Relaxed crystal structures

Sc2RhPb (Fm-3m), relaxed in PBEsol:
{"group": "Fm-3m", "cell": {"a": 6.789}, "sites": [["Sc", "8c", 0.25, 0.25, 0.25], ["Rh", "4a", 0, 0, 0], ["Pb", "4b", 0.5, 0.5, 0.5]]}

YRh2Pb (Fm-3m), relaxed in PBEsol:
{"group": "Fm-3m", "cell": {"a": 6.64}, "sites": [["Rh", "8c", 0.25, 0.25, 0.25], ["Y", "4a", 0, 0, 0], ["Pb", "4b", 0.5, 0.5, 0.5]]}

Rh3Tl2Pb (P6/mmm), relaxed in PBEsol:
{"group": "P6/mmm", "cell": {"a": 5.615, "c": 4.475}, "sites": [["Rh", "3f", 0.5, 0, 0], ["Pb", "1a", 0, 0, 0], ["Tl", "2d", "1/3", "2/3", 0.5]]}
